Relaxed structures: In0.8125Al0.1875As/AlAs0.25Sb0.75 on In0.875Al0.125As(001)

Each layer is strained to the substrate's lattice, and an alloy is one quasirandom cell.

A superlattice of the two layers (Al29As30In19Sb18), relaxed in r2SCAN:
96
Lattice="8.5334 0 0 0 8.5334 0 0 0 36.0255" pbc="T T T"
In 0.006 4.223 0.635
In 8.506 0.039 0.74
Al 4.264 4.294 0.751
In 4.295 8.497 0.774
As 2.209 4.263 2.109
As 2.133 0.007 2.244
As 6.33 4.367 2.155
As 6.4 8.438 2.339
In 2.174 2.175 3.71
In 6.365 2.184 3.692
In 2.145 6.361 3.699
Al 6.386 6.353 3.686
As 8.429 6.379 5.093
As 8.532 2.143 5.172
As 4.369 6.29 5.165
As 4.274 2.237 5.284
Al 4.285 4.289 6.653
In 8.518 4.282 6.673
In 4.284 8.503 6.653
In 8.513 8.51 6.668
As 2.243 4.28 8.066
As 6.29 4.267 8.092
As 2.147 8.525 8.189
As 6.384 8.532 8.216
In 2.18 2.179 9.687
In 6.358 2.177 9.688
In 2.178 6.358 9.682
In 6.356 6.356 9.682
As 8.529 6.372 11.144
As 8.523 2.159 11.177
As 4.283 2.244 11.311
As 4.271 6.29 11.282
Al 4.293 4.286 12.732
In 8.497 4.285 12.728
In 4.286 8.519 12.702
In 8.507 8.513 12.665
As 2.232 4.275 14.095
As 6.292 4.368 14.237
As 2.122 8.528 14.165
As 6.403 8.428 14.261
In 2.149 2.154 15.639
In 6.379 2.123 15.682
In 2.161 6.382 15.666
Al 6.371 6.41 15.696
As 8.45 6.407 17.094
As 0.018 2.13 17.185
As 4.243 2.113 17.23
As 4.348 6.427 17.181
Al 8.518 4.292 18.421
Al 4.277 4.27 18.478
Al 0.071 8.513 18.481
Al 4.182 0.007 18.561
Sb 6.425 0.012 20.005
Sb 6.424 4.25 20.021
Sb 2.106 4.281 19.985
As 2.097 8.532 19.959
Al 2.03 2.034 21.448
Al 2.117 6.517 21.429
Al 6.407 6.405 21.538
Al 6.518 2.123 21.588
As 0.04 2.113 22.982
Sb 4.24 2.115 22.964
Sb 4.235 6.418 23.042
Sb 0.026 6.414 23.06
Al 0.007 0.134 24.489
Al 0.023 4.128 24.468
Al 4.263 0.037 24.579
Al 4.247 4.23 24.554
Sb 2.112 0.064 26.097
Sb 6.425 0.066 26.09
Sb 2.111 4.198 26.1
Sb 6.424 4.202 26.09
Al 2.115 6.401 27.551
Al 6.42 6.416 27.573
Al 2.13 2.128 27.754
Al 6.402 2.115 27.768
As 0.017 2.102 29.114
As 4.249 2.11 29.102
Sb 0.018 6.426 29.137
Sb 4.251 6.418 29.12
Al 0.011 4.145 30.506
Al 4.257 4.132 30.527
Al 0.097 0.118 30.626
Al 4.164 0.134 30.611
As 2.135 0.092 32.086
Sb 6.391 0.071 32.081
Sb 2.12 4.209 32.085
Sb 6.415 4.191 32.062
Al 2.152 6.519 33.435
Al 6.373 6.393 33.523
Al 2.054 2.05 33.662
Al 6.501 2.135 33.73
Sb 0.019 6.44 34.985
As 0.016 2.093 35.1
Sb 4.237 6.329 35.071
Sb 4.27 2.199 35.172
